Relaxed surfaces of ScNiSi (Pnma)

Miller indices refer to the conventional cell with roughly a = 6.4 Å, b = 4.0 Å, c = 6.9 Å. A slab's termination, or an adsorbate's site, needn't be the most stable one. Unless it was free, the lattice is the bulk crystal's, which may come from another functional.

A (101) slab (8 Ni, 8 Sc and 8 Si atoms), relaxed in r2SCAN:
24
Lattice="3.9869 0 0 0 9.426 0 0 0 22.4611" pbc="T T F"
Sc 2.99 8.693 7.544
Si 2.99 2.091 7.635
Sc 0.997 4.017 7.562
Ni 0.997 6.875 8.053
Ni 0.997 1.281 8.31
Si 2.99 5.864 8.279
Ni 2.99 3.789 9.39
Si 0.997 8.657 9.406
Ni 2.99 7.613 10.107
Si 0.997 2.913 10.204
Sc 2.99 0.997 10.285
Sc 0.997 5.737 10.351
Sc 2.99 3.689 12.11
Sc 0.997 8.429 12.176
Si 2.99 6.513 12.257
Ni 0.997 1.813 12.354
Si 2.99 0.769 13.055
Ni 0.997 5.637 13.071
Si 0.997 3.562 14.182
Ni 2.99 8.145 14.151
Ni 2.99 2.551 14.408
Si 0.997 7.335 14.826
Sc 0.997 0.733 14.917
Sc 2.99 5.409 14.899

A (101) slab with O added as an adsorbate (16 Ni, 1 O, 16 Sc and 16 Si atoms), relaxed in r2SCAN with the first 24 atoms held:
49
Lattice="7.9739 0 0 0 9.426 0 0 0 22.4611" pbc="T T F"
Sc 0.997 4.017 6.312
Sc 4.984 4.017 6.312
Sc 2.99 8.693 6.294
Sc 6.977 8.693 6.294
Si 2.99 2.091 6.385
Si 6.977 2.091 6.385
Ni 0.997 6.875 6.803
Ni 4.984 6.875 6.803
Si 2.99 5.864 7.029
Si 6.977 5.864 7.029
Ni 0.997 1.281 7.06
Ni 4.984 1.281 7.06
Ni 2.99 3.789 8.14
Ni 6.977 3.789 8.14
Si 0.997 8.657 8.156
Si 4.984 8.657 8.156
Ni 2.99 7.613 8.857
Ni 6.977 7.613 8.857
Sc 2.99 0.997 9.035
Sc 6.977 0.997 9.035
Si 0.997 2.913 8.954
Si 4.984 2.913 8.954
Sc 0.997 5.737 9.101
Sc 4.984 5.737 9.101
Sc 6.977 3.696 10.85
Sc 2.99 3.669 10.876
Sc 1.002 8.454 10.934
Sc 4.979 8.454 10.934
Si 2.99 6.5 10.976
Si 6.977 6.542 11.008
Ni 0.972 1.824 11.124
Ni 5.008 1.824 11.124
Si 2.99 0.806 11.702
Ni 0.995 5.655 11.807
Ni 4.985 5.655 11.807
Si 6.977 0.756 11.924
Ni 2.99 8.095 12.814
Si 0.987 3.566 12.857
Si 4.993 3.566 12.857
Ni 6.977 8.122 12.911
Ni 6.977 2.585 13.159
Ni 2.99 2.652 13.303
Sc 2.99 5.404 13.624
Sc 6.977 5.405 13.641
Si 0.994 7.322 13.561
Si 4.986 7.322 13.561
Sc 1.282 0.702 13.848
Sc 4.699 0.702 13.848
O 2.99 1.24 14.678

A (101) slab with O added as an adsorbate (16 Ni, 1 O, 16 Sc and 16 Si atoms), relaxed in r2SCAN with the first 24 atoms held:
49
Lattice="7.9739 0 0 0 9.426 0 0 0 22.4611" pbc="T T F"
Sc 0.997 4.017 6.312
Sc 4.984 4.017 6.312
Sc 2.99 8.693 6.294
Sc 6.977 8.693 6.294
Si 2.99 2.091 6.385
Si 6.977 2.091 6.385
Ni 0.997 6.875 6.803
Ni 4.984 6.875 6.803
Si 2.99 5.864 7.029
Si 6.977 5.864 7.029
Ni 0.997 1.281 7.06
Ni 4.984 1.281 7.06
Ni 2.99 3.789 8.14
Ni 6.977 3.789 8.14
Si 0.997 8.657 8.156
Si 4.984 8.657 8.156
Ni 2.99 7.613 8.857
Ni 6.977 7.613 8.857
Sc 2.99 0.997 9.035
Sc 6.977 0.997 9.035
Si 0.997 2.913 8.954
Si 4.984 2.913 8.954
Sc 0.997 5.737 9.101
Sc 4.984 5.737 9.101
Sc 3.023 3.703 10.85
Sc 6.945 3.703 10.85
Sc 0.997 8.409 10.942
Sc 4.984 8.437 10.917
Si 3.005 6.519 11.026
Si 6.962 6.519 11.027
Ni 0.997 1.797 11.071
Ni 4.984 1.806 11.121
Ni 0.997 5.633 11.715
Si 2.989 0.762 11.822
Si 6.979 0.762 11.822
Ni 4.984 5.645 11.867
Si 0.997 3.517 12.77
Ni 2.978 8.105 12.908
Ni 6.99 8.105 12.908
Si 4.984 3.603 12.989
Ni 3.008 2.579 13.151
Ni 6.96 2.58 13.151
Si 4.984 7.288 13.56
Sc 4.984 0.711 13.663
Sc 0.997 0.858 13.69
Sc 2.793 5.423 13.739
Sc 7.175 5.423 13.74
Si 0.997 7.534 13.739
O 0.997 6.095 14.663
